Relaxed structures from a DFT study of CNC(CH3)NC adsorbed on Ru(0001)

They can include metastable forms and reference structures, such as a clean host or a free molecule. Learned potentials proposed many of the starting structures, and made any amorphous part.

A slab (C4H3N2Ru64), relaxed in rev-vdW-DF2 with the first 32 atoms held:
73
Lattice="10.8425 0 0 -5.4212 9.3898 0 0 0 25" pbc="T T F"
Ru 0 1.565 6
Ru 2.711 1.565 6
Ru 5.421 1.565 6
Ru 8.132 1.565 6
Ru -1.355 3.912 6
Ru 1.355 3.912 6
Ru 4.066 3.912 6
Ru 6.777 3.912 6
Ru -2.711 6.26 6
Ru 0 6.26 6
Ru 2.711 6.26 6
Ru 5.421 6.26 6
Ru -4.066 8.607 6
Ru -1.355 8.607 6
Ru 1.355 8.607 6
Ru 4.066 8.607 6
Ru 1.355 0.783 8.138
Ru 4.066 0.783 8.138
Ru 6.777 0.783 8.138
Ru 9.487 0.783 8.138
Ru 0 3.13 8.138
Ru 2.711 3.13 8.138
Ru 5.421 3.13 8.138
Ru 8.132 3.13 8.138
Ru -1.355 5.477 8.138
Ru 1.355 5.477 8.138
Ru 4.066 5.477 8.138
Ru 6.777 5.477 8.138
Ru -2.711 7.825 8.138
Ru 0 7.825 8.138
Ru 2.711 7.825 8.138
Ru 5.421 7.825 8.138
Ru 0.015 6.264 10.241
Ru -0.003 1.571 10.277
Ru 2.715 1.56 10.268
Ru 5.426 1.562 10.271
Ru 8.137 1.557 10.273
Ru -1.34 3.899 10.253
Ru 1.355 3.91 10.267
Ru 4.074 3.908 10.271
Ru 6.793 3.913 10.286
Ru -2.705 6.269 10.251
Ru 2.725 6.261 10.267
Ru 5.423 6.258 10.274
Ru -4.05 8.589 10.275
Ru -1.355 8.599 10.266
Ru 1.37 8.607 10.267
Ru 4.068 8.602 10.274
Ru 9.49 0.749 12.334
Ru 1.354 0.777 12.329
Ru 4.055 0.76 12.331
Ru 6.77 0.78 12.328
Ru 2.687 3.127 12.33
Ru 5.426 3.128 12.338
Ru 1.375 5.498 12.322
Ru 4.062 5.466 12.329
Ru 0.027 7.831 12.321
Ru 2.706 7.815 12.33
Ru 5.398 7.84 12.334
Ru 0.024 3.107 12.429
Ru 8.079 3.07 12.385
Ru -1.333 5.487 12.386
Ru 6.703 5.454 12.384
Ru -2.713 7.853 12.434
C -1.356 3.941 13.713
C -2.676 6.238 13.714
N -1.699 3.903 14.972
N -2.893 5.958 14.969
C -2.405 4.867 15.594
C 8.101 4.674 17.034
H 7.132 4.153 17.119
H -1.983 4.054 17.526
H -2.841 5.643 17.538

A slab (C4H3N2Ru64), relaxed in rev-vdW-DF2 with the first 32 atoms held:
73
Lattice="10.8425 0 0 -5.4212 9.3898 0 0 0 25" pbc="T T F"
Ru 0 1.565 6
Ru 2.711 1.565 6
Ru 5.421 1.565 6
Ru 8.132 1.565 6
Ru -1.355 3.912 6
Ru 1.355 3.912 6
Ru 4.066 3.912 6
Ru 6.777 3.912 6
Ru -2.711 6.26 6
Ru 0 6.26 6
Ru 2.711 6.26 6
Ru 5.421 6.26 6
Ru -4.066 8.607 6
Ru -1.355 8.607 6
Ru 1.355 8.607 6
Ru 4.066 8.607 6
Ru 1.355 0.783 8.138
Ru 4.066 0.783 8.138
Ru 6.777 0.783 8.138
Ru 9.487 0.783 8.138
Ru 0 3.13 8.138
Ru 2.711 3.13 8.138
Ru 5.421 3.13 8.138
Ru 8.132 3.13 8.138
Ru -1.355 5.477 8.138
Ru 1.355 5.477 8.138
Ru 4.066 5.477 8.138
Ru 6.777 5.477 8.138
Ru -2.711 7.825 8.138
Ru 0 7.825 8.138
Ru 2.711 7.825 8.138
Ru 5.421 7.825 8.138
Ru -2.688 6.27 10.236
Ru 5.439 6.264 10.249
Ru 0.003 1.559 10.267
Ru 2.713 1.56 10.269
Ru 5.427 1.56 10.287
Ru 8.128 1.573 10.277
Ru -1.362 3.91 10.266
Ru 1.361 3.907 10.269
Ru 4.067 3.907 10.302
Ru 6.795 3.911 10.251
Ru 0.018 6.259 10.269
Ru 2.714 6.259 10.288
Ru -4.07 8.596 10.264
Ru -1.341 8.612 10.269
Ru 1.357 8.603 10.275
Ru 4.083 8.589 10.276
Ru 6.779 0.74 12.332
Ru 1.336 0.758 12.333
Ru 4.053 0.764 12.326
Ru 9.485 0.776 12.329
Ru -0.028 3.125 12.33
Ru 2.658 3.093 12.333
Ru -1.329 5.502 12.321
Ru 1.333 5.466 12.327
Ru -2.68 7.835 12.32
Ru -0.004 7.818 12.328
Ru 2.68 7.846 12.332
Ru 5.349 3.051 12.389
Ru 8.167 3.095 12.431
Ru 3.967 5.45 12.391
Ru 6.832 5.507 12.405
Ru 5.417 7.871 12.435
C 6.792 3.946 13.64
C 5.465 6.251 13.641
N 5.912 3.57 14.579
N 4.694 5.679 14.577
C 4.871 4.375 14.946
H 3.812 2.718 15.789
H 2.902 4.28 15.778
C 3.883 3.806 15.907
H 4.228 4.015 16.934
